Relaxed structures from a DFT study of these cases:
- the reaction Al(acnac)2* + Hacnac(g) → Al(acnac)3* + H* (on O) (acnac = 4-iminopent-2-en-2-olate) at a top Al atom (originally bonded to 3 O) on bare α-Al2O3(0001)
- the reaction Al(acnac)3* + 3 H* (on O) → Al vacancy holding 3 H + Al(acnac)3(g) (acnac = 4-iminopent-2-en-2-olate) at a top Al atom (originally bonded to 3 O) on bare α-Al2O3(0001)
- the reaction Al* + 3 Hacnac(g) → Al vacancy holding 3 H + Al(acnac)3(g) (acnac = 4-iminopent-2-en-2-olate) at a top Al atom (originally bonded to 3 O) on bare α-Al2O3(0001)
- the etch reaction 1/2 Al2O3(s) + 3 Hacnac(g) → Al(acnac)3(g) + 1.5 H2O(g) (acnac = 4-iminopent-2-en-2-olate) of bulk Al2O3 (R-3c)
- a top Al atom (originally bonded to 3 O) carrying 2 acnac (the surface has 2 H on its O atoms; acnac = 4-iminopent-2-en-2-olate) on bare α-Al2O3(0001)
- a top Al atom (originally bonded to 3 O) carrying 3 acnac (the surface has 3 H on its O atoms; acnac = 4-iminopent-2-en-2-olate) on bare α-Al2O3(0001)

They can include metastable forms and reference structures, such as a clean host or a free molecule. Learned potentials proposed many of the starting structures, and made any amorphous part.

A slab (Al56C15H27N3O87), relaxed in r2SCAN+rVV10 with the first 35 atoms held:
188
Lattice="12.5758 0 0 -6.2879 10.891 0 0 0 27.5" pbc="T T F"
Al 0.001 0 6
Al 8.085 1.556 6
Al 3.594 3.112 6
Al -0.897 4.668 6
Al 7.187 6.224 6
Al 2.696 7.78 6
Al -1.796 9.335 6
O 11.002 0.59 6.137
O 1.299 1.069 6.137
O 3.871 1.453 6.137
O 6.511 2.146 6.137
O 9.383 2.625 6.137
O -0.621 3.009 6.137
O 2.019 3.702 6.137
O 4.892 4.181 6.137
O 7.464 4.565 6.137
O -2.472 5.258 6.137
O 0.401 5.737 6.137
O 2.972 6.121 6.137
O 5.612 6.814 6.137
O -4.091 7.293 6.137
O -1.519 7.677 6.137
O 1.121 8.369 6.137
O 3.994 8.848 6.137
O 6.565 9.233 6.137
O -3.37 9.925 6.137
O -0.498 10.404 6.137
O 2.074 10.789 6.137
Al 5.391 1.038 7.002
Al 0.899 2.594 7.002
Al 8.984 4.149 7.002
Al 4.492 5.705 7.002
Al 0.001 7.261 7.002
Al -4.491 8.817 7.002
Al 3.594 10.373 7.002
Al 2.698 0.521 7.284
Al 10.781 2.078 7.286
Al 6.291 3.632 7.285
Al 1.795 5.185 7.284
Al -2.695 6.737 7.28
Al 5.388 8.296 7.283
Al 0.899 9.856 7.285
O 4.264 0.06 8.296
O 6.796 0.558 8.292
O 9.592 0.924 8.278
O -0.22 1.616 8.288
O 2.293 2.119 8.275
O 5.097 2.482 8.278
O 7.868 3.182 8.274
O 10.375 3.673 8.269
O 0.614 4.055 8.291
O 3.38 4.733 8.275
O 5.887 5.223 8.277
O 8.693 5.616 8.279
O -1.107 6.285 8.273
O 1.402 6.786 8.277
O 4.202 7.164 8.289
O 6.981 7.844 8.271
O -3.075 8.347 8.285
O -0.28 8.708 8.272
O 2.482 9.383 8.291
O 5.012 9.891 8.296
O -4.778 10.263 8.279
Al 3.586 3.112 9.118
Al 0.022 0.017 9.197
Al 8.084 1.575 9.177
Al -0.916 4.662 9.175
Al 7.175 6.22 9.173
Al 2.692 7.756 9.199
Al -1.77 9.336 9.191
Al 0.005 7.252 9.54
Al -4.478 8.809 9.511
Al 3.594 10.362 9.535
Al 5.385 1.036 9.635
Al 0.886 2.609 9.638
Al 8.987 4.154 9.621
Al 4.493 5.711 9.625
O -0.645 3.248 10.436
O -2.29 5.164 10.447
O 5.813 6.702 10.438
O -0.707 10.285 10.448
O 8.405 0.077 10.501
O 11.153 0.436 10.5
O 1.13 0.973 10.464
O 3.844 1.673 10.49
O 6.681 2.075 10.46
O 9.177 2.519 10.466
O 2.223 3.619 10.481
O 4.719 4.054 10.471
O 7.48 4.803 10.463
O 0.222 5.692 10.517
O 2.965 6.309 10.47
O 8.316 7.239 10.494
O -1.473 7.87 10.482
O 1.257 8.22 10.522
O 3.804 8.779 10.511
O 6.657 9.4 10.541
O -3.257 9.777 10.541
Al 6.301 3.673 11.42
Al -2.67 6.726 11.449
Al 2.691 0.568 11.55
Al 10.77 2.106 11.475
Al 1.801 5.159 11.524
Al 5.393 8.234 11.511
Al 0.867 9.879 11.5
Al 3.608 3.12 11.625
Al 0.015 0.046 11.802
Al 8.074 1.578 11.766
Al -0.916 4.66 11.765
Al 7.171 6.174 11.77
Al 2.717 7.731 11.799
Al -1.797 9.361 11.805
Al -4.495 8.849 12.199
Al 0.022 7.246 12.393
Al 3.593 10.364 12.361
O 6.887 0.505 12.517
O -0.356 1.602 12.515
O 4.232 7.251 12.549
O 4.097 0.004 12.602
O 9.602 1.137 12.613
O 7.656 3.12 12.579
O -2.06 3.566 12.608
O 0.612 4.23 12.581
O 6.048 5.072 12.594
O 8.734 5.759 12.603
O -1.301 6.199 12.608
O 6.826 7.732 12.598
O -2.942 8.212 12.587
O -0.274 8.912 12.625
O 2.291 9.294 12.615
O 5.173 9.769 12.611
O -4.755 10.504 12.637
H 9.622 3.938 12.654
O 1.595 6.629 12.654
O 2.428 2.168 12.783
O 4.96 2.606 12.835
O 3.337 4.567 12.801
Al 5.381 0.914 13.324
Al 0.75 2.681 13.346
Al 4.637 5.74 13.352
H 8.892 6.196 13.444
H 7.453 3.312 13.493
Al 3.536 3.097 14.059
H 5.321 7.802 14.463
H 11.289 1.948 14.562
H 0.766 10.574 14.63
N -0.501 2.529 14.843
N 5.275 6.848 14.815
N 6.141 0.047 14.891
O 3.941 1.516 14.929
O 1.936 3.541 14.909
O 4.666 4.254 14.985
H 2.476 6.255 15.032
H 1.388 0.455 15.08
H 9.832 4.373 15.377
C -0.842 3.512 15.621
C 1.408 4.53 15.61
H -0.571 8.041 15.554
C 3.405 0.566 15.653
C -0.801 10.132 15.684
C 6.075 6.623 15.81
H 7.933 7.637 15.919
C 1.96 0.654 15.995
H 9.772 2.723 16
C 5.469 4.233 16.025
C 0.094 4.515 15.992
C 2.251 5.71 15.955
H 6.539 8.706 16.037
H 0.919 8.88 15.995
C 10.313 3.667 16.064
C -2.146 10.373 16.06
H 5.926 2.145 16.242
C -0.159 8.862 16.151
H 1.682 1.645 16.349
C 6.928 7.735 16.343
C 6.19 5.336 16.405
H 3.192 5.432 16.426
H -0.266 5.351 16.575
H 1.703 6.38 16.614
H -2.642 9.625 16.662
H -4.598 10.795 16.736
C 5.559 2.982 16.837
H -2.336 4.074 17.073
H 4.567 2.693 17.194
H -0.383 8.656 17.199
H 6.839 5.235 17.263
H 7.019 7.693 17.429
H 6.211 3.135 17.694

A slab (Al56C15H27N3O87), relaxed in r2SCAN+rVV10 with the first 35 atoms held:
188
Lattice="12.5758 0 0 -6.2879 10.891 0 0 0 27.5" pbc="T T F"
Al 0.001 0 6
Al 8.085 1.556 6
Al 3.594 3.112 6
Al -0.897 4.668 6
Al 7.187 6.224 6
Al 2.696 7.78 6
Al -1.796 9.335 6
O 11.002 0.59 6.137
O 1.299 1.069 6.137
O 3.871 1.453 6.137
O 6.511 2.146 6.137
O 9.383 2.625 6.137
O -0.621 3.009 6.137
O 2.019 3.702 6.137
O 4.892 4.181 6.137
O 7.464 4.565 6.137
O -2.472 5.258 6.137
O 0.401 5.737 6.137
O 2.972 6.121 6.137
O 5.612 6.814 6.137
O -4.091 7.293 6.137
O -1.519 7.677 6.137
O 1.121 8.369 6.137
O 3.994 8.848 6.137
O 6.565 9.233 6.137
O -3.37 9.925 6.137
O -0.498 10.404 6.137
O 2.074 10.789 6.137
Al 5.391 1.038 7.002
Al 0.899 2.594 7.002
Al 8.984 4.149 7.002
Al 4.492 5.705 7.002
Al 0.001 7.261 7.002
Al -4.491 8.817 7.002
Al 3.594 10.373 7.002
Al 2.699 0.52 7.284
Al 10.781 2.077 7.285
Al 6.292 3.633 7.284
Al 1.796 5.185 7.283
Al -2.696 6.738 7.281
Al 5.388 8.295 7.284
Al 0.899 9.857 7.286
O 4.266 0.061 8.294
O 6.798 0.558 8.291
O 9.591 0.923 8.279
O -0.219 1.616 8.288
O 2.293 2.12 8.277
O 5.098 2.482 8.276
O 7.869 3.181 8.27
O 10.376 3.673 8.269
O 0.614 4.056 8.293
O 3.378 4.733 8.275
O 5.885 5.225 8.275
O 8.696 5.618 8.282
O -1.107 6.284 8.274
O 1.401 6.787 8.279
O 4.201 7.163 8.287
O 6.983 7.845 8.272
O -3.073 8.344 8.288
O -0.283 8.707 8.275
O 2.478 9.382 8.295
O 5.008 9.891 8.294
O -4.775 10.264 8.278
Al 3.587 3.113 9.118
Al 0.023 0.011 9.191
Al 8.084 1.577 9.174
Al -0.918 4.662 9.173
Al 7.175 6.222 9.176
Al 2.694 7.753 9.202
Al -1.774 9.338 9.195
Al 0 7.253 9.529
Al -4.478 8.806 9.523
Al 3.591 10.36 9.541
Al 5.387 1.036 9.631
Al 0.892 2.61 9.634
Al 8.989 4.162 9.621
Al 4.495 5.713 9.622
O -0.643 3.249 10.435
O 7.469 4.797 10.441
O 5.81 6.705 10.436
O -0.701 10.289 10.446
O 8.409 0.083 10.51
O 11.152 0.446 10.492
O 1.13 0.976 10.466
O 3.845 1.673 10.487
O 6.682 2.077 10.456
O 9.177 2.521 10.462
O 2.221 3.618 10.487
O 4.714 4.05 10.464
O -2.282 5.155 10.461
O 0.23 5.697 10.521
O 2.97 6.308 10.473
O 8.316 7.244 10.512
O -1.46 7.86 10.505
O 1.247 8.215 10.534
O 3.799 8.772 10.507
O 6.643 9.414 10.527
O -3.246 9.781 10.529
Al 10.776 2.098 11.433
Al 6.301 3.681 11.393
Al 2.695 0.558 11.535
Al 1.814 5.16 11.535
Al -2.683 6.712 11.528
Al 5.389 8.238 11.504
Al 0.869 9.894 11.505
Al 3.611 3.115 11.627
Al 0.016 0.042 11.792
Al 8.077 1.602 11.77
Al -0.902 4.672 11.756
Al 7.173 6.177 11.775
Al 2.72 7.735 11.808
Al -1.792 9.358 11.802
Al -4.488 8.839 12.247
Al 0.025 7.259 12.296
Al 3.588 10.382 12.398
O 6.896 0.522 12.527
O -0.364 1.598 12.522
O 4.094 0.003 12.591
O 9.61 1.163 12.623
O 7.641 3.142 12.583
O 10.47 3.591 12.552
O 0.613 4.224 12.589
O 6.032 5.068 12.567
O 8.708 5.781 12.623
O -1.275 6.197 12.614
O 1.59 6.634 12.645
O 4.231 7.258 12.566
O 6.813 7.739 12.591
O -2.93 8.224 12.602
O -0.265 8.919 12.617
O 2.293 9.303 12.622
O 5.167 9.778 12.606
O -4.756 10.503 12.633
H 8.92 4.837 12.666
O 2.433 2.16 12.784
O 4.957 2.595 12.846
O 3.337 4.563 12.804
Al 5.376 0.899 13.325
Al 0.765 2.668 13.331
Al 4.64 5.738 13.35
H 7.353 3.274 13.486
H 10.575 3.327 13.465
Al 3.55 3.085 14.063
H 5.456 7.753 14.443
H 0.696 10.439 14.58
H 11.382 1.814 14.714
N 5.385 6.802 14.797
O 3.934 1.501 14.94
N -0.468 2.509 14.869
O 1.946 3.541 14.901
H 2.377 6.274 14.914
N -0.196 10.838 14.863
O 4.679 4.231 14.993
H 1.341 0.512 15.112
H 8.26 7.297 15.154
H -0.834 7.926 15.348
C 3.374 0.545 15.64
C 1.421 4.535 15.589
C 6.372 6.486 15.582
C -0.896 10.014 15.597
C -0.784 3.444 15.724
H 7.102 8.503 15.713
H 9.845 4.273 15.839
H 0.735 8.625 15.766
C 5.619 4.151 15.911
C 2.243 5.743 15.866
C 7.45 7.482 15.872
C 1.94 0.677 16.015
C 0.12 4.49 16.025
C -0.334 8.678 15.97
C -2.224 10.305 15.994
H 5.999 2.04 16.134
H 9.897 2.542 16.21
C 6.48 5.187 16.155
C 10.425 3.487 16.339
H 3.225 5.501 16.264
H 1.706 1.67 16.393
H -0.241 5.32 16.615
H 1.722 6.408 16.551
H -2.755 9.552 16.56
C 5.716 2.907 16.735
H -4.628 10.814 16.749
H 7.252 5.029 16.895
H 7.852 7.372 16.88
H -0.533 8.435 17.015
H 4.742 2.671 17.171
H -2.104 3.742 17.398
H 6.441 3.043 17.535

A slab (Al56C15H27N3O87), relaxed in r2SCAN+rVV10 with the first 35 atoms held:
188
Lattice="12.5758 0 0 -6.2879 10.891 0 0 0 27.5" pbc="T T F"
Al 0.001 0 6
Al 8.085 1.556 6
Al 3.594 3.112 6
Al -0.897 4.668 6
Al 7.187 6.224 6
Al 2.696 7.78 6
Al -1.796 9.335 6
O 11.002 0.59 6.137
O 1.299 1.069 6.137
O 3.871 1.453 6.137
O 6.511 2.146 6.137
O 9.383 2.625 6.137
O -0.621 3.009 6.137
O 2.019 3.702 6.137
O 4.892 4.181 6.137
O 7.464 4.565 6.137
O -2.472 5.258 6.137
O 0.401 5.737 6.137
O 2.972 6.121 6.137
O 5.612 6.814 6.137
O -4.091 7.293 6.137
O -1.519 7.677 6.137
O 1.121 8.369 6.137
O 3.994 8.848 6.137
O 6.565 9.233 6.137
O -3.37 9.925 6.137
O -0.498 10.404 6.137
O 2.074 10.789 6.137
Al 5.391 1.038 7.002
Al 0.899 2.594 7.002
Al 8.984 4.149 7.002
Al 4.492 5.705 7.002
Al 0.001 7.261 7.002
Al -4.491 8.817 7.002
Al 3.594 10.373 7.002
Al 2.698 0.519 7.283
Al 10.782 2.078 7.286
Al 6.291 3.632 7.282
Al 1.795 5.186 7.284
Al -2.694 6.738 7.282
Al 5.387 8.297 7.283
Al 0.899 9.855 7.286
O 4.266 0.06 8.295
O 6.794 0.561 8.292
O 9.594 0.927 8.279
O -0.217 1.617 8.284
O 2.296 2.119 8.274
O 5.1 2.482 8.278
O 7.87 3.18 8.274
O 10.376 3.675 8.275
O 0.616 4.053 8.29
O 3.379 4.732 8.274
O 5.886 5.223 8.274
O 8.695 5.616 8.282
O -1.111 6.284 8.276
O 1.399 6.785 8.278
O 4.199 7.161 8.287
O 6.98 7.844 8.271
O -3.078 8.344 8.285
O -0.283 8.708 8.275
O 2.48 9.388 8.29
O 5.008 9.891 8.292
O -4.777 10.263 8.276
Al 3.588 3.111 9.117
Al 0.02 0.013 9.187
Al 8.088 1.572 9.168
Al -0.909 4.665 9.177
Al 7.175 6.22 9.166
Al 2.687 7.76 9.193
Al -1.777 9.332 9.189
Al -4.482 8.811 9.521
Al 5.386 1.035 9.631
Al 0.893 2.605 9.632
Al 8.993 4.156 9.618
Al 4.485 5.712 9.619
Al -0.001 7.254 9.556
Al 3.593 10.361 9.554
O -0.641 3.24 10.435
O 7.475 4.797 10.448
O 5.804 6.705 10.43
O -0.7 10.285 10.447
O 8.39 0.091 10.49
O 11.167 0.447 10.481
O 1.14 0.971 10.458
O 3.85 1.674 10.488
O 6.682 2.081 10.467
O 9.18 2.521 10.477
O 2.225 3.615 10.48
O 4.716 4.053 10.462
O -2.294 5.155 10.472
O 0.217 5.677 10.506
O 2.959 6.303 10.471
O 8.308 7.245 10.507
O -1.481 7.866 10.494
O 1.269 8.229 10.514
O 3.801 8.764 10.499
O 6.635 9.416 10.522
O -3.249 9.781 10.527
Al 10.808 2.071 11.442
Al 6.303 3.683 11.389
Al 2.696 0.56 11.536
Al 1.792 5.157 11.511
Al -2.689 6.711 11.51
Al 5.374 8.248 11.492
Al 0.871 9.883 11.488
Al 3.612 3.118 11.626
Al 8.077 1.577 11.745
Al 0.026 0.029 11.783
Al -0.925 4.654 11.761
Al 7.143 6.209 11.751
Al 2.712 7.729 11.788
Al -1.794 9.35 11.787
Al -4.483 8.836 12.256
O 6.899 0.518 12.531
O -0.335 1.572 12.52
Al 0.008 7.241 12.476
Al 3.589 10.367 12.519
O 9.602 1.147 12.621
O 7.717 3.156 12.612
O -2.001 3.504 12.616
O 0.612 4.224 12.57
O 6.043 5.067 12.563
O 8.668 5.828 12.639
O -1.302 6.176 12.632
O 4.224 7.256 12.559
O 6.796 7.758 12.581
O -2.926 8.215 12.599
O -0.269 8.915 12.624
O 2.285 9.291 12.628
O 5.173 9.775 12.616
O -4.747 10.497 12.631
O -2.19 10.885 12.587
H 8.665 4.869 12.695
O 1.59 6.627 12.651
O 2.44 2.165 12.782
O 4.985 2.596 12.837
O 3.346 4.561 12.803
H 9.653 3.552 12.872
Al 5.373 0.892 13.325
Al 0.758 2.676 13.338
Al 4.644 5.736 13.345
H 7.305 3.18 13.48
Al 3.55 3.093 14.062
H 5.475 7.753 14.428
H 11.283 2.012 14.564
H 0.699 10.44 14.596
N -0.497 2.581 14.839
N 5.399 6.803 14.784
O 3.943 1.501 14.925
O 1.957 3.55 14.907
N -0.195 10.838 14.869
O 4.695 4.234 14.979
H 2.561 6.266 15.043
H 1.345 0.519 15.077
H 8.271 7.304 15.164
H -2.659 4.611 15.322
H -0.86 7.925 15.495
C 3.373 0.554 15.63
C -0.829 3.6 15.576
C 1.447 4.558 15.593
C 6.381 6.489 15.576
C -0.893 10.03 15.622
H 7.104 8.508 15.711
H 9.719 2.927 15.835
H 0.736 8.635 15.792
C 5.628 4.155 15.905
C 0.126 4.585 15.947
C 7.454 7.488 15.874
C 1.935 0.688 15.986
C 10.321 3.826 15.973
C 2.319 5.711 15.956
C -0.323 8.709 16.039
C -2.225 10.32 16.004
H 5.996 2.043 16.137
C 6.488 5.191 16.151
H 1.693 1.683 16.355
H 3.253 5.401 16.419
H -0.224 5.438 16.512
H 1.788 6.385 16.626
H -2.757 9.574 16.579
C 5.716 2.913 16.733
H -4.642 10.829 16.72
H 7.258 5.034 16.894
H 7.848 7.382 16.886
H -2.338 4.175 17.004
H -0.472 8.528 17.105
H 4.74 2.684 17.167
H 6.44 3.048 17.534

A slab (Al56C15H27N3O87), relaxed in r2SCAN+rVV10 with the first 35 atoms held:
188
Lattice="12.5758 0 0 -6.2879 10.891 0 0 0 27.5" pbc="T T F"
Al 0.001 0 6
Al 8.085 1.556 6
Al 3.594 3.112 6
Al -0.897 4.668 6
Al 7.187 6.224 6
Al 2.696 7.78 6
Al -1.796 9.335 6
O 11.002 0.59 6.137
O 1.299 1.069 6.137
O 3.871 1.453 6.137
O 6.511 2.146 6.137
O 9.383 2.625 6.137
O -0.621 3.009 6.137
O 2.019 3.702 6.137
O 4.892 4.181 6.137
O 7.464 4.565 6.137
O -2.472 5.258 6.137
O 0.401 5.737 6.137
O 2.972 6.121 6.137
O 5.612 6.814 6.137
O -4.091 7.293 6.137
O -1.519 7.677 6.137
O 1.121 8.369 6.137
O 3.994 8.848 6.137
O 6.565 9.233 6.137
O -3.37 9.925 6.137
O -0.498 10.404 6.137
O 2.074 10.789 6.137
Al 5.391 1.038 7.002
Al 0.899 2.594 7.002
Al 8.984 4.149 7.002
Al 4.492 5.705 7.002
Al 0.001 7.261 7.002
Al -4.491 8.817 7.002
Al 3.594 10.373 7.002
Al 2.702 0.52 7.284
Al 10.776 2.07 7.278
Al 6.29 3.631 7.287
Al 1.802 5.19 7.282
Al -2.697 6.742 7.28
Al 5.384 8.298 7.282
Al 0.902 9.857 7.286
O 4.258 0.059 8.302
O 6.778 0.562 8.278
O 9.596 0.936 8.268
O -0.211 1.632 8.285
O 2.296 2.124 8.277
O 5.096 2.484 8.273
O 7.873 3.184 8.281
O 10.377 3.681 8.267
O 0.613 4.049 8.291
O 3.375 4.73 8.272
O 5.89 5.219 8.278
O 8.702 5.616 8.302
O -1.12 6.289 8.28
O 1.398 6.789 8.277
O 4.203 7.146 8.274
O 6.987 7.843 8.275
O -3.075 8.348 8.294
O -0.285 8.708 8.278
O 2.479 9.387 8.278
O 5.018 9.881 8.272
O -4.772 10.262 8.28
Al 3.596 3.117 9.112
Al -0.913 4.668 9.111
Al 0.022 0.008 9.167
Al 8.073 1.554 9.165
Al 7.162 6.219 9.179
Al 2.705 7.76 9.19
Al -1.769 9.338 9.199
Al -4.48 8.808 9.517
Al 5.389 1.042 9.642
Al 0.904 2.6 9.63
Al 8.966 4.166 9.622
Al 4.489 5.721 9.631
Al 0.022 7.286 9.571
Al 3.572 10.333 9.592
O 8.367 0.144 10.429
O 11.216 0.418 10.382
O 5.808 6.716 10.438
O 3.809 8.72 10.438
O 1.136 0.979 10.465
O 3.837 1.679 10.486
O 6.676 2.097 10.459
O 9.222 2.557 10.467
O -0.686 3.257 10.46
O 2.199 3.628 10.49
O 4.706 4.062 10.467
O 7.474 4.808 10.481
O -2.287 5.129 10.526
O 0.25 5.672 10.46
O 2.957 6.304 10.474
O 8.318 7.241 10.513
O -1.479 7.865 10.501
O 1.283 8.261 10.507
O -0.71 10.286 10.461
O 6.661 9.404 10.553
O -3.266 9.779 10.568
Al 10.783 1.923 11.25
Al 6.278 3.665 11.473
Al 1.843 5.195 11.531
Al -2.688 6.738 11.478
Al 5.344 8.291 11.514
Al 0.926 9.922 11.498
Al 2.691 0.577 11.559
Al 3.594 3.13 11.608
Al -0.804 4.757 11.615
Al -0.015 0.04 11.791
Al 8.103 1.607 11.755
Al 7.131 6.206 11.764
Al 2.713 7.825 11.781
Al -1.781 9.381 11.817
Al -4.499 8.87 12.195
O -0.411 1.659 12.44
O 6.908 0.535 12.507
O 9.665 1.219 12.541
O 4.118 0.029 12.622
O 7.613 3.097 12.639
O 0.553 4.239 12.602
O 6.016 5.108 12.591
O 8.705 5.733 12.616
O -1.298 6.147 12.634
Al -0.006 7.273 12.645
O 4.202 7.285 12.554
O 6.806 7.766 12.6
O -2.94 8.218 12.604
O 2.343 9.389 12.586
O 5.109 9.828 12.588
O -4.775 10.529 12.646
O 1.583 6.671 12.651
O -0.263 8.943 12.666
O 2.411 2.179 12.769
O 4.942 2.646 12.804
H 8.2 3.841 12.834
O 3.298 4.592 12.785
Al 3.587 10.47 13.199
Al 5.417 0.972 13.325
Al 0.732 2.662 13.33
Al 4.611 5.774 13.354
H 8.825 6.134 13.482
Al 3.518 3.116 14.043
H 5.344 7.838 14.422
H 11.411 1.621 14.695
H 7.264 0.127 14.804
N -0.465 2.348 14.847
N 5.238 6.903 14.811
N 6.274 0.319 14.949
O 3.96 1.552 14.903
O 1.892 3.512 14.878
O 3.552 10.699 14.945
O 4.593 4.317 14.98
H 1.509 0.339 15.062
H 2.349 6.192 15.074
H 3.784 9.939 15.48
C 3.503 0.592 15.67
C 1.336 4.429 15.652
C -0.794 3.187 15.782
C -0.561 10.436 15.843
C 5.936 6.702 15.884
C 2.05 0.572 15.987
C 2.118 5.651 15.997
C 0.056 4.284 16.112
C 5.298 4.323 16.092
H 7.786 7.718 16.104
H 6.39 8.789 16.114
C -1.947 10.51 16.15
H 9.808 3.856 16.179
H -0.073 8.41 16.239
H 1.701 1.543 16.337
H 9.998 2.095 16.251
H 1.319 9.508 16.295
H 5.781 2.263 16.377
C 10.473 3.046 16.495
H 3.059 5.42 16.494
C 5.971 5.435 16.525
C 6.755 7.821 16.458
C 0.265 9.404 16.549
H 1.53 6.304 16.641
H -4.465 10.698 16.727
H -0.331 5.044 16.776
H -2.365 9.757 16.802
C 5.325 3.086 16.927
H 4.308 2.774 17.179
H 6.535 5.348 17.443
H 6.773 7.795 17.548
H 10.604 3.14 17.575
H 0.131 9.465 17.631
H 5.879 3.264 17.846

A molecule (AlC15H24N3O3), relaxed in r2SCAN+rVV10:
46
AlC15H24N3O3
Al -0.016 0.12 0.16
O -0.141 1.019 -1.484
C -0.473 0.599 -2.645
C -0.218 1.561 -3.769
C -1.046 -0.638 -2.9
C -1.384 -1.554 -1.88
C -2.134 -2.793 -2.282
N -1.094 -1.339 -0.622
H -0.539 1.172 -4.734
H -0.738 2.499 -3.563
H 0.849 1.791 -3.807
H -1.301 -0.892 -3.919
H -1.656 -3.271 -3.139
H -2.189 -3.511 -1.463
H -3.15 -2.532 -2.584
H -1.424 -2.078 -0.013
O 1.605 -0.695 -0.405
C 2.118 -1.809 -0.041
C 3.193 -2.344 -0.941
C 1.763 -2.502 1.109
C 0.837 -2.01 2.057
C 0.724 -2.745 3.363
N 0.116 -0.939 1.835
H 3.983 -1.597 -1.044
H 3.62 -3.276 -0.577
H 2.776 -2.501 -1.938
H 2.286 -3.419 1.34
H 1.637 -2.608 3.948
H -0.121 -2.391 3.952
H 0.613 -3.816 3.192
H -0.475 -0.683 2.618
O -1.558 0.947 0.86
C -1.752 2.168 1.201
C -3.187 2.548 1.42
C -0.745 3.101 1.384
C 0.629 2.802 1.235
C 1.612 3.898 1.536
N 1.047 1.626 0.847
H -3.741 2.392 0.492
H -3.301 3.582 1.739
H -3.628 1.886 2.167
H -1.017 4.102 1.688
H 1.431 4.319 2.526
H 2.64 3.539 1.486
H 1.492 4.709 0.815
H 2.056 1.56 0.784

A molecule (AlC15H24N3O3), relaxed in r2SCAN+rVV10:
46
AlC15H24N3O3
Al 0.007 -0.113 0.018
O -0.878 -1.64 -0.625
C -0.458 -2.629 -1.312
C -1.523 -3.561 -1.812
C 0.879 -2.878 -1.602
C 1.933 -2.053 -1.162
C 3.328 -2.403 -1.599
N 1.731 -0.986 -0.424
H -2.217 -3 -2.442
H -1.117 -4.398 -2.375
H -2.098 -3.936 -0.963
H 1.125 -3.746 -2.197
H 3.513 -1.981 -2.59
H 4.072 -1.994 -0.914
H 3.466 -3.481 -1.671
H 2.589 -0.483 -0.225
O -0.111 0.648 -1.701
C 0.147 1.823 -2.123
C -0.231 2.088 -3.552
C 0.736 2.826 -1.361
C 1.121 2.654 -0.016
C 1.686 3.844 0.708
N 0.973 1.515 0.62
H -1.307 1.944 -3.666
H 0.037 3.091 -3.877
H 0.257 1.352 -4.194
H 0.907 3.79 -1.819
H 0.868 4.475 1.066
H 2.28 3.54 1.57
H 2.303 4.455 0.048
H 1.268 1.568 1.588
O -1.655 0.665 0.444
C -2.285 0.759 1.548
C -3.557 1.555 1.493
C -1.879 0.175 2.744
C -0.743 -0.65 2.855
C -0.525 -1.374 4.155
N 0.092 -0.836 1.859
H -4.056 1.614 2.458
H -4.229 1.099 0.763
H -3.335 2.562 1.134
H -2.502 0.305 3.618
H -1.112 -2.296 4.16
H 0.524 -1.638 4.292
H -0.855 -0.774 5.003
H 0.826 -1.499 2.08
